Relaxed point defects in ScTa3N6 (P21/m)

Each is one defect in a periodic cell, named by the atoms that it adds and removes. Nearby atoms may have rearranged, and its site needn't be the most stable one. Unless it was free, the lattice is the bulk crystal's, which may come from another functional.

One N vacancy (N47Sc8Ta24), relaxed in r2SCAN:
79
Lattice="-5.7721 0 -8.2779 8.4598 -6.2079 -0.0542 -22.6917 0 -8.1696" pbc="T T T"
Sc -19.872 -5.432 -14.951
N -17.979 -4.004 -14.663
N -22.9 -2.335 -14.246
Ta -16.899 -5.432 -13.691
N -20.449 -3.871 -13.192
N -20.516 -0.783 -13.188
Ta -14.135 -3.895 -13.056
Ta -22.594 -0.761 -13.002
N -16.083 -3.824 -12.532
N -24.543 -0.832 -12.477
N -9.727 -5.432 -12.162
N -18.157 -2.313 -12.115
Ta -20.17 -2.328 -11.826
Ta -11.723 -5.432 -11.745
N -13.787 -5.432 -11.648
N -13.785 -2.326 -11.604
Ta -17.414 -3.863 -10.897
Ta -9.007 -3.87 -10.893
Ta -17.467 -0.786 -10.839
N -11.319 -3.868 -10.556
N -19.779 -0.788 -10.502
N -11.418 -0.793 -10.513
N -7.644 -5.432 -10.183
N -16.122 -5.432 -10.123
N -7.72 -2.396 -10.138
N -16.18 -2.259 -10.084
Sc -5.89 -3.877 -9.89
Sc -14.506 -3.874 -9.796
Sc -14.35 -0.779 -9.836
N -9.46 -0.774 -8.993
N -9.547 -4.022 -8.856
N -4.565 -5.432 -8.755
N -4.593 -2.288 -8.792
N -18.007 -0.634 -8.802
N -12.974 -5.432 -8.703
N -13.052 -2.368 -8.737
Ta -3.061 -3.923 -8.457
Ta -11.697 -3.781 -8.47
Ta -20.157 -0.875 -8.416
Ta -11.521 -0.733 -8.402
Ta -8.155 -5.432 -8.202
Ta 0.034 -5.432 -8.147
Ta -8.566 -2.359 -8.114
Ta -17.026 -2.297 -8.059
N -15.422 -3.877 -7.786
N -6.922 -3.88 -7.799
N -6.962 -0.779 -7.84
N -15.382 -0.776 -7.745
N -2.148 -2.342 -7.568
N -2.078 -5.432 -7.524
N -10.608 -2.314 -7.514
Sc -5.687 -2.335 -6.788
Sc -5.492 -5.432 -6.713
Sc -14.147 -2.321 -6.734
N -3.913 -3.861 -6.393
N -3.747 -0.652 -6.439
N -12.373 -0.795 -6.339
N -9.042 -5.432 -6.089
N -0.085 -5.432 -6.071
N -8.668 -2.321 -6.023
Ta -2.651 -5.432 -5.554
Ta -2.599 -2.358 -5.596
Ta -11.059 -2.298 -5.542
N -6.284 -3.873 -4.965
N -6.217 -0.785 -4.968
Ta 0.127 -3.879 -4.806
Ta -8.333 -0.777 -4.751
N -1.862 -3.891 -4.396
N -10.322 -0.765 -4.342
N 4.525 -5.432 -3.92
N -3.925 -2.343 -3.891
Ta -5.938 -2.328 -3.603
Ta 2.517 -5.432 -3.495
N 0.459 -5.432 -3.369
N 0.447 -2.33 -3.38
Ta -3.182 -0.793 -2.673
N 2.813 -3.862 -2.29
Sc -0.274 -0.782 -1.572
N 4.771 -3.882 -0.769
